Relaxed surfaces of GaMnCoNi (F-43m)

Miller indices refer to the conventional cell with roughly a = 5.7 Å. A slab's termination, or an adsorbate's site, needn't be the most stable one. Unless it was free, the lattice is the bulk crystal's, which may come from another functional.

A (110) slab with H added as an adsorbate (Co10Ga10HMn10Ni10, net moment 48.7 μB), relaxed in RPBE with the first 24 atoms held:
41
Lattice="4.1284 5.8385 0 -4.1284 5.8385 0 0 0 22.5369" pbc="T T F"
Mn 0 2.913 5.848
Ga 0 5.835 5.8
Mn 0 8.751 5.848
Ga 0 11.674 5.8
Ni -2.064 4.439 5.999
Ni 2.064 4.439 5.999
Co -2.064 7.225 5.994
Co 2.064 7.225 5.994
Ga -2.064 2.92 7.948
Ga 2.064 2.92 7.948
Co 0 4.389 7.939
Co 0 10.227 7.939
Ni 0 1.463 7.961
Mn -2.064 5.845 7.983
Mn 2.064 5.845 7.983
Ni 0 7.302 7.961
Mn 0 2.928 10.018
Ni -2.064 4.367 10.018
Ni 2.064 4.367 10.018
Ga 0 5.836 10.018
Co -2.064 7.309 10.018
Co 2.064 7.309 10.018
Mn 0 8.766 10.018
Ga 0 11.674 10.018
Ni -0.003 1.465 12.077
Ga -2.064 2.918 12.097
Co -0.001 4.386 12.091
Mn 2.065 5.834 12.062
Mn -2.064 5.857 12.053
Ni 0.004 7.303 12.078
Ga -2.064 8.754 12.062
Co 0.002 10.224 12.091
Ni 2.066 4.392 14.046
Ni -2.063 4.457 14.025
Co 2.065 7.217 14.049
Co -2.063 7.237 14.065
Mn -0.013 2.91 14.208
Ga 0.004 5.83 14.233
Mn 0.014 8.749 14.21
Ga -0.002 11.67 14.233
H -2.07 8.748 14.942

A (110) slab with N added as an adsorbate (Co10Ga10Mn10NNi10, net moment 47.2 μB), relaxed in RPBE with the first 24 atoms held:
41
Lattice="4.1284 5.8385 0 -4.1284 5.8385 0 0 0 22.5369" pbc="T T F"
Mn 0 2.913 5.848
Ga 0 5.835 5.8
Mn 0 8.751 5.848
Ga 0 11.674 5.8
Ni -2.064 4.439 5.999
Ni 2.064 4.439 5.999
Co -2.064 7.225 5.994
Co 2.064 7.225 5.994
Ga -2.064 2.92 7.948
Ga 2.064 2.92 7.948
Co 0 4.389 7.939
Co 0 10.227 7.939
Ni 0 1.463 7.961
Mn -2.064 5.845 7.983
Mn 2.064 5.845 7.983
Ni 0 7.302 7.961
Mn 0 2.928 10.018
Ni -2.064 4.367 10.018
Ni 2.064 4.367 10.018
Ga 0 5.836 10.018
Co -2.064 7.309 10.018
Co 2.064 7.309 10.018
Mn 0 8.766 10.018
Ga 0 11.674 10.018
Ga 2.064 2.923 12.046
Ni 0.025 1.478 12.096
Ga -2.064 2.922 12.075
Co 0.024 4.376 12.118
Mn -2.064 5.802 12.051
Mn 2.064 5.886 12.055
Ni -0.025 7.317 12.096
Co -0.024 10.215 12.118
Ni -2.064 4.353 14.04
Co 2.064 7.322 14.039
Ni 2.064 4.618 14.12
Co -2.064 7.066 14.082
Ga 0.004 0.01 14.216
Ga -0.004 5.848 14.216
Mn 0.128 2.921 14.271
Mn -0.128 8.759 14.271
N -2.064 8.717 14.751
